Relaxed structures: Si0.5625Ge0.4375/Si0.9375Ge0.0625 on Si0.75Ge0.25(001)

Each layer is strained to the substrate's lattice, and an alloy is one quasirandom cell.

A superlattice of the two layers (Ge21Si75), relaxed in r2SCAN:
96
Lattice="7.7584 0 0 0 7.7584 0 0 0 32.8711" pbc="T T T"
Ge 0.019 3.879 0.693
Ge 3.86 3.883 0.698
Si 3.883 7.754 0.705
Si 7.755 7.757 0.701
Si 1.937 7.736 2.044
Si 5.822 0.003 2.065
Si 1.936 3.901 2.103
Ge 5.822 3.873 2.138
Si 1.917 5.835 3.435
Ge 1.94 1.923 3.453
Si 5.819 1.889 3.486
Si 5.841 5.865 3.456
Si 3.895 1.899 4.842
Si 7.743 1.9 4.84
Si 0.001 5.857 4.81
Ge 3.877 5.859 4.821
Si 3.859 0.022 6.24
Ge 3.889 3.855 6.212
Ge 7.749 3.886 6.181
Si 0.02 7.751 6.209
Ge 5.827 0.004 7.611
Ge 1.931 3.897 7.637
Si 1.932 7.74 7.581
Ge 5.828 3.875 7.671
Ge 1.908 1.891 9.018
Si 5.847 1.92 9.047
Si 5.819 5.837 9.018
Si 1.939 5.864 8.989
Ge 3.897 1.899 10.428
Si 7.74 1.9 10.427
Ge 0.004 5.862 10.396
Ge 3.875 5.863 10.397
Si 7.751 0.021 11.83
Ge 0.022 3.858 11.789
Ge 3.854 3.889 11.82
Si 3.885 7.751 11.858
Si 5.826 0.002 13.204
Si 1.928 3.897 13.212
Ge 5.827 3.878 13.236
Si 1.931 7.744 13.176
Si 1.908 5.829 14.55
Ge 1.939 1.933 14.581
Si 5.819 1.907 14.6
Si 5.849 5.852 14.58
Si 0.004 5.83 15.944
Ge 3.874 5.829 15.932
Si 3.901 1.931 15.964
Si 7.736 1.93 15.964
Si 3.878 0.018 17.331
Si 3.886 3.862 17.309
Si 7.752 3.883 17.292
Si 0.002 7.756 17.315
Si 1.937 3.876 18.641
Si 1.937 0.004 18.67
Si 5.821 3.883 18.66
Si 5.821 7.756 18.669
Si 1.938 1.95 20.006
Si 5.821 1.942 20.012
Si 1.94 5.809 20.002
Si 5.818 5.818 20.019
Si 0.004 1.946 21.356
Si 3.875 1.946 21.359
Si 0.006 5.813 21.36
Si 3.873 5.813 21.362
Si 0.026 0.005 22.692
Si 3.854 0.001 22.698
Si 0.001 3.875 22.716
Si 3.879 3.879 22.722
Si 1.936 0.004 24.069
Ge 5.823 0.004 24.069
Si 1.936 3.875 24.069
Si 5.823 3.875 24.069
Si 1.939 1.942 25.43
Si 1.916 5.817 25.409
Si 5.844 5.792 25.43
Si 5.82 1.966 25.45
Si 0.004 1.947 26.79
Si 3.875 1.947 26.791
Si 0.004 5.812 26.79
Ge 3.876 5.812 26.791
Si 7.757 0.001 28.131
Si 3.881 0.025 28.151
Si 0.007 3.878 28.153
Si 3.873 3.854 28.174
Si 1.937 0.004 29.484
Si 5.823 0.006 29.49
Si 1.936 3.875 29.52
Si 5.823 3.873 29.507
Si 1.94 5.833 30.848
Si 5.819 5.826 30.841
Si 1.936 1.925 30.855
Si 5.822 1.932 30.859
Si 0.003 1.911 32.202
Si 3.876 1.911 32.202
Si 3.883 5.847 32.193
Si 7.755 5.846 32.193
